Relaxed crystal structures

Pr2Ti2O5S2 (I4/mmm), relaxed in r2SCANh:
{"group": "I4/mmm", "cell": {"a": 3.856, "c": 23.387}, "sites": [["Pr", "4e", 0, 0, 0.3353], ["Ti", "4e", 0, 0, 0.0763], ["O", "2a", 0, 0, 0], ["O", "8g", 0, 0.5, 0.0947], ["S", "4e", 0, 0, 0.2028]]}

Pb2Ti3O8 (P21/m), relaxed in r2SCANh:
{"group": "P2_1/m", "cell": {"a": 11.032, "b": 3.797, "c": 8.787, "beta": 93.35}, "sites": [["Pb", "2e", 0.273, 0.25, 0.7105], ["Pb", "2e", 0.435, 0.25, 0.1515], ["Ti", "2e", 0.794, 0.25, 0.6084], ["Ti", "2e", 0.8851, 0.25, 0.9498], ["Ti", "2e", 0.9939, 0.25, 0.2856], ["O", "2e", 0.6669, 0.25, 0.4849], ["O", "2e", 0.9781, 0.25, 0.7486], ["O", "2e", 0.7469, 0.25, 0.8285], ["O", "2e", 0.0686, 0.25, 0.0605], ["O", "2e", 0.839, 0.25, 0.1469], ["O", "2e", 0.1641, 0.25, 0.3696], ["O", "2e", 0.9041, 0.25, 0.4404], ["O", "2e", 0.4326, 0.25, 0.8943]]}

Pb2Ti3O8 (P21/m), no spin, relaxed in r2SCANh:
{"group": "P2_1/m", "cell": {"a": 8.787, "b": 3.797, "c": 11.03, "beta": 93.35}, "sites": [["Pb", "2e", 0.1516, 0.25, 0.435], ["Pb", "2e", 0.7105, 0.25, 0.2729], ["Ti", "2e", 0.2856, 0.25, 0.994], ["Ti", "2e", 0.6084, 0.25, 0.7939], ["Ti", "2e", 0.9498, 0.25, 0.8851], ["O", "2e", 0.0605, 0.25, 0.0685], ["O", "2e", 0.1469, 0.25, 0.839], ["O", "2e", 0.3696, 0.25, 0.1641], ["O", "2e", 0.4404, 0.25, 0.9041], ["O", "2e", 0.485, 0.25, 0.6668], ["O", "2e", 0.7486, 0.25, 0.978], ["O", "2e", 0.8285, 0.25, 0.7469], ["O", "2e", 0.8944, 0.25, 0.4325]]}
